Relaxed structures from a DFT study of an extra C atom in amorphous Ru50Ta50

They can include metastable forms, forms that only their symmetry keeps from distorting, and reference structures, such as a clean host or a free molecule. Many lattices were held, and may come from another functional. Learned potentials proposed many of the starting structures, and made any amorphous part.

A cell of the glass with one added C atom (1 C, 50 Ru and 50 Ta atoms), relaxed in r2SCAN:
101
Lattice="11.4335 -0.0151 0.0539 -0.0152 12.0234 -0.1531 0.0526 -0.1505 11.7445" pbc="T T T"
Ta 1.539 3.923 0.007
Ta 8.009 1.386 0.259
Ru 8.167 10.772 0.411
Ta 3.461 10.913 0.363
Ru 5.734 0.321 0.457
Ru 1.925 8.408 0.516
Ru 3.488 2.05 0.62
Ru 11.326 6.35 0.701
Ta 9.972 8.766 0.795
Ru 7.278 8.212 0.991
Ru 0.735 10.614 0.996
Ru 4.158 4.966 1.064
Ta 4.379 8.011 1.161
Ta 10.229 0.017 1.523
Ru 0.537 2.184 1.677
Ta 5.714 2.773 1.742
Ta 8.755 6.074 1.705
Ru 9.023 2.943 2.014
Ru 6.248 5.983 2.049
Ta 2.149 6.23 2.14
Ta 5.872 10.547 2.295
Ta 11.306 4.489 2.503
Ru 3.169 9.927 2.634
Ta 2.814 3.317 2.841
Ru 4.225 0.626 2.914
Ta 0.606 8.698 2.934
Ru 8.053 0.141 3.028
Ta 1.578 0.159 2.983
Ta 8.73 9.438 2.967
Ru 5.583 8.22 3.416
Ru 10.244 7.037 3.519
Ta 7.159 4.278 3.566
Ru 10.758 10.965 3.671
Ta 10.318 1.644 3.917
Ta 4.488 5.696 3.918
Ru 3.11 7.864 4.311
Ru 1.273 5.63 4.38
Ru 9.812 4.351 4.457
Ru 0.927 2.847 4.593
Ru 5.181 2.924 4.567
Ta 7.726 7.041 4.596
Ta 6.022 0.521 4.749
Ru 7.102 10.013 4.71
Ru 8.044 2.167 4.891
Ta 1.821 10.11 5.106
Ru 4.35 10.584 5.065
Ta 3.024 1.196 5.185
Ru 3.018 4.006 5.65
Ta 10.31 9.157 5.588
Ta 8.758 11.727 5.562
Ru 0.892 7.759 5.971
Ta 5.405 8.127 6.022
Ta 0.289 0.259 6.112
Ru 9.822 6.378 6.072
Ru 5.616 5.358 6.202
Ta 7.977 4.399 6.261
Ta 3.072 6.336 6.511
Ru 10.198 2.562 6.596
Ta 0.413 4.759 6.765
Ru 8.032 8.572 6.806
Ru 4.764 0.942 7.175
Ru 1.784 2.134 7.164
Ta 6.248 10.829 7.228
Ru 3.352 8.958 7.311
Ta 7.21 1.786 7.409
Ta 4.541 3.426 7.624
Ta 2.826 11.487 7.58
C 8.098 11.832 7.624
Ta 0.648 9.709 7.792
Ta 7.325 6.597 7.985
Ru 9.665 10.403 8.075
Ta 10.309 7.36 8.194
Ta 9.726 1.027 8.496
Ru 2.353 4.522 8.605
Ta 9.414 4.517 8.643
Ru 1.696 7.223 8.576
Ru 4.583 6.332 8.693
Ru 0.618 0.241 8.843
Ru 5.984 8.795 8.778
Ru 6.584 4.242 8.858
Ta 0.403 2.887 9.207
Ru 3.025 1.888 9.505
Ru 4.543 11.229 9.545
Ru 7.383 11.624 9.592
Ru 11.469 5.377 9.821
Ru 8.289 2.512 9.862
Ta 8.366 8.768 9.918
Ta 3.723 8.502 9.999
Ta 5.695 1.647 10.059
Ru 1.778 10.239 10.141
Ta 0.214 8.121 10.431
Ta 4.397 4.063 10.453
Ta 10.38 10.891 10.496
Ru 9.029 6.491 10.707
Ta 2.577 6.175 10.885
Ta 6.146 6.572 10.875
Ru 10.625 1.589 11.224
Ta 5.995 9.659 11.185
Ta 1.581 0.668 11.28
Ta 9.888 4.001 11.562
Ru 7.046 4.125 11.646

A cell of the glass after its guest was taken out (50 Ru and 50 Ta atoms), relaxed in r2SCAN:
100
Lattice="11.4335 -0.0151 0.0539 -0.0152 12.0234 -0.1531 0.0526 -0.1505 11.7445" pbc="T T T"
Ta 7.996 1.392 0.258
Ta 3.463 10.938 0.371
Ru 5.73 0.33 0.456
Ru 1.924 8.419 0.517
Ru 8.155 10.753 0.466
Ru 3.462 2.043 0.622
Ru 11.333 6.355 0.691
Ta 9.961 8.75 0.781
Ru 7.268 8.197 1.001
Ru 0.746 10.626 0.988
Ru 4.148 4.956 1.055
Ta 4.365 8.017 1.198
Ta 10.228 0.003 1.515
Ru 0.517 2.189 1.652
Ta 8.758 6.057 1.693
Ta 5.716 2.782 1.754
Ru 9.007 2.967 2.005
Ru 6.232 5.983 2.039
Ta 2.148 6.223 2.139
Ta 5.887 10.555 2.327
Ta 11.314 4.491 2.48
Ru 3.179 9.967 2.659
Ta 2.813 3.311 2.837
Ru 4.254 0.638 2.93
Ta 0.613 8.698 2.926
Ru 8.064 0.144 3.046
Ta 1.589 0.176 2.975
Ta 8.738 9.424 2.983
Ru 5.612 8.229 3.447
Ru 10.241 7.044 3.506
Ta 7.152 4.312 3.57
Ru 10.775 10.974 3.668
Ta 10.344 1.66 3.886
Ta 4.488 5.702 3.927
Ru 3.117 7.859 4.294
Ru 1.269 5.63 4.382
Ru 9.841 4.351 4.452
Ru 0.936 2.848 4.594
Ru 5.179 2.926 4.581
Ta 7.724 7.054 4.611
Ta 6.044 0.514 4.805
Ru 8.039 2.208 4.803
Ru 7.146 10.029 4.761
Ta 1.851 10.11 5.109
Ru 4.371 10.583 5.112
Ta 3.047 1.185 5.203
Ta 8.799 11.808 5.497
Ta 10.331 9.168 5.578
Ru 3.007 4.01 5.659
Ru 0.906 7.758 5.972
Ta 0.284 0.26 6.107
Ru 9.846 6.392 6.056
Ta 5.41 8.222 6.071
Ta 8.013 4.438 6.245
Ru 5.621 5.359 6.207
Ta 3.085 6.349 6.508
Ru 10.147 2.454 6.551
Ta 0.382 4.73 6.769
Ru 8.045 8.612 6.828
Ru 4.809 0.898 7.226
Ru 1.775 2.132 7.163
Ta 7.176 1.901 7.326
Ru 3.32 8.972 7.342
Ta 6.58 10.971 7.413
Ta 4.525 3.419 7.615
Ta 2.805 11.534 7.616
Ta 0.669 9.703 7.795
Ta 7.311 6.615 7.995
Ru 9.699 10.346 8.037
Ta 10.313 7.36 8.187
Ta 9.522 0.81 8.399
Ru 2.326 4.486 8.61
Ru 1.696 7.18 8.576
Ta 9.374 4.57 8.662
Ru 4.564 6.32 8.7
Ru 0.529 0.243 8.813
Ru 5.969 8.809 8.772
Ru 6.582 4.253 8.875
Ta 0.277 2.842 9.145
Ru 3.003 1.874 9.496
Ru 4.566 11.209 9.537
Ru 7.429 11.592 9.7
Ru 8.304 2.469 9.802
Ru 11.459 5.368 9.826
Ta 8.345 8.775 9.913
Ta 5.709 1.615 10.003
Ta 3.715 8.508 10.024
Ru 1.787 10.265 10.125
Ta 4.396 4.035 10.449
Ta 0.222 8.115 10.424
Ta 10.353 10.875 10.495
Ru 9.023 6.491 10.716
Ta 2.586 6.161 10.885
Ta 6.127 6.564 10.881
Ta 1.554 0.668 11.249
Ru 10.589 1.542 11.197
Ta 5.987 9.645 11.212
Ta 9.885 3.976 11.544
Ru 7.053 4.11 11.627
Ta 1.58 3.748 11.693

A cell of the glass after its guest was taken out (50 Ru and 50 Ta atoms), relaxed in r2SCAN:
100
Lattice="11.4335 -0.0151 0.0539 -0.0152 12.0234 -0.1531 0.0526 -0.1505 11.7445" pbc="T T T"
Ta 7.98 1.397 0.293
Ta 3.459 10.933 0.37
Ru 5.719 0.333 0.466
Ru 1.916 8.407 0.508
Ru 8.153 10.752 0.464
Ru 3.464 2.039 0.624
Ru 11.308 6.358 0.674
Ta 9.971 8.774 0.803
Ru 7.265 8.2 0.986
Ru 0.744 10.606 0.985
Ru 4.151 4.959 1.052
Ta 4.37 8.017 1.196
Ta 10.231 -0.006 1.524
Ru 0.516 2.193 1.654
Ta 8.757 6.075 1.662
Ta 5.706 2.785 1.798
Ru 9.043 2.942 2.01
Ru 6.228 5.992 2.049
Ta 2.154 6.213 2.114
Ta 5.887 10.562 2.333
Ta 11.313 4.495 2.469
Ru 3.178 9.952 2.656
Ta 2.816 3.308 2.833
Ru 4.245 0.632 2.935
Ta 0.636 8.659 2.944
Ru 8.064 0.131 3.05
Ta 1.589 0.173 2.964
Ta 8.714 9.418 2.993
Ta 7.181 4.317 3.549
Ru 10.234 7.037 3.495
Ru 5.611 8.24 3.453
Ru 10.781 10.943 3.654
Ta 10.36 1.641 3.888
Ta 4.483 5.706 3.918
Ru 3.128 7.884 4.322
Ru 1.282 5.635 4.366
Ru 9.866 4.348 4.462
Ru 0.937 2.855 4.59
Ru 5.193 2.932 4.597
Ta 7.714 7.057 4.604
Ta 6.048 0.522 4.822
Ru 8.054 2.205 4.783
Ru 7.144 10.034 4.785
Ta 1.846 10.128 5.108
Ru 4.367 10.584 5.095
Ta 3.054 1.185 5.203
Ta 8.809 11.824 5.497
Ta 10.325 9.17 5.579
Ru 3.01 4.004 5.657
Ru 9.827 6.394 6.044
Ru 0.895 7.757 5.965
Ta 0.288 0.273 6.117
Ta 5.422 8.246 6.093
Ta 7.96 4.451 6.212
Ru 5.599 5.376 6.196
Ru 10.142 2.472 6.534
Ta 3.078 6.344 6.507
Ta 0.393 4.729 6.755
Ru 8.05 8.599 6.844
Ru 4.813 0.914 7.224
Ru 1.787 2.134 7.161
Ta 7.203 1.942 7.328
Ru 3.276 8.965 7.304
Ta 6.616 11.015 7.433
Ta 4.571 3.446 7.615
Ta 2.818 11.527 7.613
Ta 0.656 9.705 7.804
Ta 7.309 6.602 8.007
Ru 9.693 10.332 8.061
Ta 10.308 7.341 8.175
Ta 9.526 0.81 8.391
Ru 2.339 4.482 8.601
Ta 9.368 4.501 8.589
Ru 1.682 7.174 8.568
Ru 4.553 6.336 8.687
Ru 0.534 0.237 8.812
Ru 5.948 8.829 8.756
Ru 6.605 4.286 9.025
Ta 0.276 2.828 9.139
Ru 3.01 1.882 9.489
Ru 4.567 11.228 9.541
Ru 7.44 11.615 9.72
Ru 8.316 2.459 9.83
Ru 11.44 5.345 9.803
Ta 8.341 8.764 9.913
Ta 5.71 1.612 10
Ta 3.712 8.514 10.011
Ru 1.786 10.261 10.132
Ta 4.38 4.04 10.437
Ta 0.2 8.102 10.42
Ta 10.36 10.874 10.503
Ru 8.989 6.464 10.68
Ta 2.57 6.169 10.871
Ta 6.104 6.56 10.886
Ta 1.564 0.675 11.246
Ru 10.588 1.523 11.204
Ta 5.986 9.654 11.2
Ta 9.89 3.97 11.525
Ta 1.582 3.741 11.678
Ru 7.078 4.082 11.707

A cell of the glass with one added C atom (1 C, 50 Ru and 50 Ta atoms), relaxed in r2SCAN:
101
Lattice="11.7462 -0.0309 0.1008 -0.0328 11.5284 0.1656 0.1004 0.1648 11.9206" pbc="T T T"
Ta 9.899 0.412 0.229
Ta 6.084 8.796 0.195
Ru 8.416 7.544 0.343
Ta 3.644 4.232 0.488
Ta 6.296 5.866 0.622
Ru 10.528 9.239 0.612
Ta 10.641 6.242 0.719
Ru 8.517 3.45 0.774
Ru 11.368 3.801 0.949
Ru 1.79 2.548 0.97
Ru 4.473 1.438 1.179
Ta 3.4 7.639 1.19
Ta 7.21 1.035 1.453
Ru 7.963 10.069 1.677
Ru 6.01 3.528 2.003
Ru 0.588 7.584 1.999
Ta 4.966 10.513 2.142
Ru 11.528 0.976 2.283
Ta 1.512 5.232 2.525
Ru 6.587 7.739 2.531
Ta 0.096 10.052 2.543
Ru 2.593 9.6 2.617
Ta 2.539 0.667 2.706
Ta 8.03 5.121 2.736
Ta 9.888 2.892 2.838
Ta 9.437 8.046 2.764
Ru 3.401 3.324 3.004
Ta 4.645 5.647 3.114
Ru 10.611 5.503 3.326
Ta 9.381 11.424 3.482
Ta 5.191 1.579 3.826
Ru 0.51 3.046 3.766
Ru 2.696 7.181 3.841
Ru 7.814 2.118 3.897
Ru 6.65 11.081 4.031
Ta 4.908 8.512 4.437
Ta 0.107 7.63 4.511
Ru 5.867 4.021 4.667
Ta 0.593 0.272 4.79
Ta 7.946 9.141 4.84
Ta 7.048 6.402 4.866
Ru 3.882 10.97 4.886
Ru 2.73 1.931 5.117
Ru 2.237 4.685 5.071
Ru 1.806 9.41 5.2
Ru 10.543 9.752 5.199
Ru 8.672 4.372 5.411
Ru 9.416 7.135 5.585
Ta 11.393 4.875 5.7
Ta 10.041 2.231 5.763
Ru 4.529 6.362 5.767
Ru 8.692 0.095 5.963
Ta 7.094 2.261 6.384
Ta 2.094 6.816 6.527
Ta 6.087 10.648 6.521
Ru 4.768 1.305 6.559
Ta 3.995 3.956 6.726
Ta 0.946 2.494 6.758
Ta 6.591 7.872 7.049
Ru 6.491 4.868 7.133
Ru 2.179 11.391 7.124
Ru 11.138 11.512 7.279
Ta 3.573 9.134 7.359
Ta 0.397 9.171 7.405
Ru 11.375 6.621 7.635
Ta 9.038 9.344 7.766
Ta 8.826 6.071 7.873
Ru 1.579 4.757 8.037
Ru 2.981 2.175 8.278
Ta 10.672 3.826 8.319
Ru 7.151 0.505 8.383
Ta 4.474 6.451 8.413
Ru 8.232 3.337 8.626
Ta 9.616 1 8.714
Ta 5.563 2.541 8.869
Ru 4.35 11.386 8.902
Ru 6.3 9.527 8.983
Ru 0.593 1.288 9.254
Ta 1.74 7.282 9.445
Ta 1.927 10.62 9.54
Ru 3.701 4.375 9.746
Ru 6.429 5.188 9.687
C 0.508 9.004 9.654
Ta 7.365 7.522 9.93
Ta 10.376 7.875 10.037
Ru 10.848 10.523 9.991
Ru 11.42 5.555 10.186
Ta 4.15 8.918 10.21
Ta 1.23 3.51 10.42
Ru 10.352 2.826 10.676
Ta 8.828 5.09 10.737
Ta 8.436 10.27 10.679
Ru 7.929 1.639 10.79
Ta 3.442 1.676 10.806
Ru 4.428 6.624 11.048
Ta 5.827 11.624 11.087
Ta 6.098 3.193 11.406
Ru 1.419 8.906 11.599
Ta 0.997 0.283 11.8
Ru 1.795 5.94 11.87
Ru 3.411 10.72 11.97

A cell of the glass after its guest was taken out (50 Ru and 50 Ta atoms), relaxed in r2SCAN:
100
Lattice="11.7462 -0.0309 0.1008 -0.0328 11.5284 0.1656 0.1004 0.1648 11.9206" pbc="T T T"
Ta 6.101 8.805 0.188
Ta 9.932 0.426 0.265
Ru 8.427 7.55 0.336
Ta 3.662 4.211 0.492
Ta 6.31 5.866 0.614
Ru 10.545 9.252 0.586
Ta 10.669 6.279 0.711
Ru 8.521 3.465 0.76
Ru 1.793 2.534 0.963
Ru 11.375 3.821 0.964
Ru 4.478 1.421 1.171
Ta 3.404 7.676 1.177
Ta 7.216 1.035 1.455
Ru 7.965 10.066 1.687
Ru 6.012 3.524 1.991
Ru 0.62 7.604 1.997
Ta 4.96 10.498 2.136
Ru 11.536 0.984 2.273
Ta 1.52 5.239 2.504
Ru 6.604 7.739 2.534
Ta 0.086 10.059 2.545
Ru 2.613 9.598 2.63
Ta 2.54 0.656 2.696
Ta 8.02 5.117 2.749
Ta 9.874 2.892 2.818
Ta 9.423 8.048 2.775
Ru 3.401 3.329 2.994
Ta 4.652 5.659 3.11
Ru 10.611 5.515 3.33
Ta 9.38 11.432 3.492
Ta 5.192 1.581 3.824
Ru 0.488 3.069 3.764
Ru 2.711 7.184 3.847
Ru 7.815 2.122 3.914
Ru 6.644 11.077 4.033
Ta 4.923 8.518 4.446
Ta 0.126 7.607 4.492
Ru 5.867 4.026 4.663
Ta 0.579 0.292 4.789
Ta 7.053 6.414 4.879
Ta 7.944 9.149 4.861
Ru 3.891 10.978 4.895
Ru 2.725 1.945 5.093
Ru 2.216 4.696 5.067
Ru 1.812 9.431 5.183
Ru 10.56 9.756 5.198
Ru 8.668 4.379 5.423
Ru 9.432 7.154 5.594
Ta 11.361 4.883 5.718
Ta 10.038 2.234 5.764
Ru 4.526 6.359 5.769
Ru 8.71 0.092 5.972
Ta 7.08 2.264 6.393
Ta 2.083 6.789 6.534
Ta 6.088 10.664 6.533
Ru 4.737 1.298 6.568
Ta 3.978 3.954 6.723
Ta 0.946 2.507 6.757
Ru 6.48 4.851 7.142
Ta 6.569 7.876 7.071
Ru 2.203 11.431 7.107
Ta 3.546 9.126 7.337
Ta 0.366 9.177 7.295
Ru 11.158 11.503 7.328
Ru 11.356 6.695 7.736
Ta 8.796 6.045 7.836
Ta 9.048 9.381 7.766
Ru 1.555 4.759 8.051
Ru 2.971 2.181 8.302
Ta 10.662 3.839 8.33
Ru 7.169 0.516 8.394
Ta 4.434 6.441 8.42
Ta 9.636 0.98 8.75
Ru 8.228 3.326 8.655
Ta 5.55 2.525 8.871
Ru 4.289 11.353 8.926
Ru 6.304 9.549 9.003
Ru 0.616 1.252 9.274
Ta 1.743 7.414 9.463
Ta 1.871 10.565 9.478
Ru 6.424 5.191 9.69
Ru 3.681 4.38 9.762
Ta 7.374 7.526 9.919
Ta 10.358 7.878 10.004
Ru 10.936 10.363 9.966
Ru 11.448 5.588 10.231
Ta 4.148 8.904 10.201
Ta 1.215 3.509 10.428
Ru 10.364 2.837 10.678
Ta 8.841 5.117 10.727
Ta 8.487 10.265 10.669
Ru 7.959 1.607 10.824
Ta 3.424 1.656 10.807
Ru 4.434 6.62 11.06
Ta 5.83 11.616 11.086
Ta 6.099 3.179 11.393
Ru 1.326 8.814 11.499
Ta 1.004 0.202 11.773
Ru 1.831 5.936 11.859
Ru 3.387 10.677 11.929

A cell of the glass with one added C atom (1 C, 50 Ru and 50 Ta atoms), relaxed in r2SCAN:
101
Lattice="11.7586 0.2087 -0.0592 0.2053 11.7459 -0.09 -0.057 -0.0901 11.7183" pbc="T T T"
Ta 8.912 11.294 -0.074
Ta 2.996 8.191 -0.012
Ru 1.75 1.929 0.068
Ta 2.683 4.807 0.255
Ru 4.16 0.463 0.497
Ru 10.65 3.724 0.655
Ru 11.223 0.682 0.877
Ta 6.273 2.068 0.948
Ta 6.954 6.808 1.15
C 5.055 8.067 1.154
Ta 11.075 9.623 1.202
Ru 10.088 6.605 1.315
Ru 4.09 9.985 1.48
Ru 6.759 11.102 1.63
Ru 5.091 4.593 1.746
Ta 0.916 6.442 1.726
Ta 8.187 4.406 1.88
Ta 3.559 2.516 2.025
Ta 8.496 8.938 2.088
Ru 2.102 0.205 2.231
Ta 0.667 2.702 2.283
Ru 1.58 9.066 2.377
Ta 9.73 2.071 2.524
Ta 3.855 6.913 2.541
Ru 9.459 11.173 2.638
Ru 2.358 4.568 3.008
Ru 7.415 1.439 3.128
Ta 5.825 9.004 3.123
Ta 0.241 11.309 3.328
Ta 10.777 5.018 3.548
Ru 11.203 7.971 3.502
Ta 4.852 0.436 3.621
Ta 5.87 3.267 3.742
Ru 8.807 6.675 3.68
Ta 6.314 6.141 4.065
Ta 3.142 10.098 4.161
Ru 7.471 10.841 4.28
Ta 1.976 1.59 4.417
Ru 8.507 3.792 4.472
Ta 1.593 6.627 4.546
Ru 11.054 2.072 4.693
Ru 4.123 5.359 4.774
Ta 9.279 8.895 4.997
Ru 10.32 11.21 5.25
Ru 3.845 2.789 5.383
Ru 1.101 4.078 5.418
Ru 6.859 8.234 5.457
Ta 0.749 9.174 5.52
Ru 5.251 10.326 5.54
Ta 8.479 1.345 5.557
Ta 4.136 7.823 5.733
Ru 1.036 11.668 5.962
Ta 8.28 5.755 6.124
Ta 10.915 6.834 6.191
Ru 6.01 1.171 6.347
Ta 3.378 0.424 6.536
Ta 10.467 3.852 6.458
Ta 5.894 3.854 6.647
Ru 7.966 10.58 6.85
Ta 2.89 5.067 7.06
Ru 5.734 6.309 7.148
Ru 1.673 7.42 7.143
Ru 10.659 1.299 7.343
Ru 3.264 9.851 7.404
Ta 1.211 2.353 7.488
Ru 8.258 2.878 7.511
Ta 10.579 10.056 7.647
Ta 8.496 8.067 7.694
Ru 5.954 8.926 7.926
Ru 0.446 5.094 8.027
Ru 4.027 2.49 8.071
Ta 5.714 11.347 8.262
Ru 1.144 11.368 8.442
Ta 9.69 5.756 8.646
Ta 8.592 0.492 8.737
Ta 4.007 7.642 8.829
Ru 7.312 4.74 8.868
Ru 11.238 7.676 8.889
Ta 1.478 9.037 9.228
Ru 10.439 3.378 9.313
Ta 6.248 2.283 9.351
Ta 4.595 4.776 9.37
Ru 1.904 3.45 9.635
Ru 8.048 9.808 9.579
Ta 2.928 0.754 9.711
Ru 2.15 6.278 9.728
Ta 6.789 6.94 9.767
Ta 11.416 1.246 10.118
Ru 4.084 10.083 10.1
Ru 10.972 10.324 10.252
Ru 6.29 0.191 10.696
Ta 11.693 5.406 10.757
Ta 8.705 2.494 11.007
Ru 4.156 2.888 11.028
Ru 8.897 5.302 11.03
Ta 9.282 8.043 10.959
Ru 4.738 6.439 11.346
Ru 6.56 4.237 11.358
Ru 0.428 7.77 11.389
Ta 6.206 9.223 11.52
Ta 1.709 10.742 11.608

A cell of the glass after its guest was taken out (50 Ru and 50 Ta atoms), relaxed in r2SCAN:
100
Lattice="11.7586 0.2087 -0.0592 0.2053 11.7459 -0.09 -0.057 -0.0901 11.7183" pbc="T T T"
Ta 1.784 10.809 -0.075
Ta 8.928 11.267 -0.068
Ta 3.068 8.192 -0.006
Ru 1.748 1.906 0.079
Ta 2.656 4.808 0.271
Ru 4.166 0.461 0.471
Ru 10.682 3.71 0.629
Ru 11.234 0.654 0.902
Ta 6.265 2.066 0.932
Ta 7.059 6.748 1.073
Ta 11.07 9.597 1.225
Ru 10.115 6.596 1.309
Ru 4.073 9.967 1.502
Ru 6.744 11.067 1.648
Ru 5.114 4.626 1.738
Ta 0.931 6.46 1.728
Ta 8.207 4.431 1.847
Ta 3.574 2.526 2.033
Ta 8.434 8.909 2.11
Ru 2.119 0.2 2.256
Ta 0.681 2.687 2.299
Ru 1.6 9.069 2.408
Ta 9.735 2.077 2.505
Ta 3.823 6.983 2.498
Ru 9.447 11.136 2.641
Ru 2.384 4.571 3.009
Ru 7.413 1.438 3.093
Ta 5.735 9.073 3.152
Ta 0.223 11.315 3.348
Ta 10.797 5.001 3.543
Ru 11.206 7.953 3.493
Ta 4.851 0.471 3.66
Ta 5.901 3.299 3.734
Ru 8.828 6.674 3.671
Ta 6.307 6.233 3.968
Ta 3.105 10.139 4.199
Ru 7.455 10.878 4.296
Ta 1.976 1.601 4.432
Ru 8.524 3.795 4.431
Ta 1.611 6.617 4.538
Ru 11.037 2.07 4.692
Ru 4.163 5.397 4.725
Ta 9.302 8.911 4.998
Ru 10.272 11.243 5.266
Ru 3.844 2.819 5.39
Ru 1.074 4.085 5.404
Ru 6.879 8.258 5.416
Ta 0.74 9.163 5.518
Ta 8.437 1.381 5.563
Ru 5.263 10.333 5.566
Ta 4.126 7.851 5.733
Ru 1.009 11.662 5.968
Ta 8.266 5.758 6.089
Ta 10.918 6.836 6.19
Ru 5.984 1.171 6.356
Ta 3.365 0.447 6.548
Ta 10.45 3.848 6.453
Ta 5.874 3.85 6.652
Ru 7.948 10.582 6.87
Ta 2.893 5.075 7.026
Ru 5.733 6.319 7.116
Ru 1.665 7.431 7.147
Ru 10.647 1.304 7.35
Ru 3.263 9.876 7.434
Ta 1.189 2.355 7.505
Ru 8.236 2.862 7.552
Ta 10.594 10.028 7.633
Ta 8.478 8.049 7.692
Ru 5.944 8.923 7.884
Ru 0.447 5.093 8.012
Ru 4.011 2.503 8.092
Ta 5.696 11.34 8.281
Ru 1.126 11.358 8.444
Ta 9.691 5.746 8.625
Ta 8.587 0.475 8.741
Ta 3.998 7.627 8.809
Ru 7.308 4.768 8.852
Ru 11.238 7.687 8.895
Ru 10.471 3.377 9.313
Ta 1.497 9.044 9.255
Ta 6.233 2.27 9.382
Ta 4.585 4.793 9.365
Ru 1.871 3.426 9.647
Ru 8.04 9.778 9.592
Ta 2.924 0.721 9.716
Ru 2.14 6.276 9.711
Ta 6.764 6.957 9.762
Ta 11.441 1.241 10.136
Ru 4.141 10.024 10.139
Ru 10.963 10.314 10.269
Ru 6.321 0.154 10.704
Ta 11.68 5.433 10.747
Ta 8.718 2.482 10.998
Ru 8.906 5.275 11
Ta 9.3 8.02 10.958
Ru 4.115 2.918 11.053
Ru 6.565 4.199 11.323
Ru 4.746 6.391 11.327
Ru 0.459 7.78 11.395
Ta 6.262 9.173 11.574
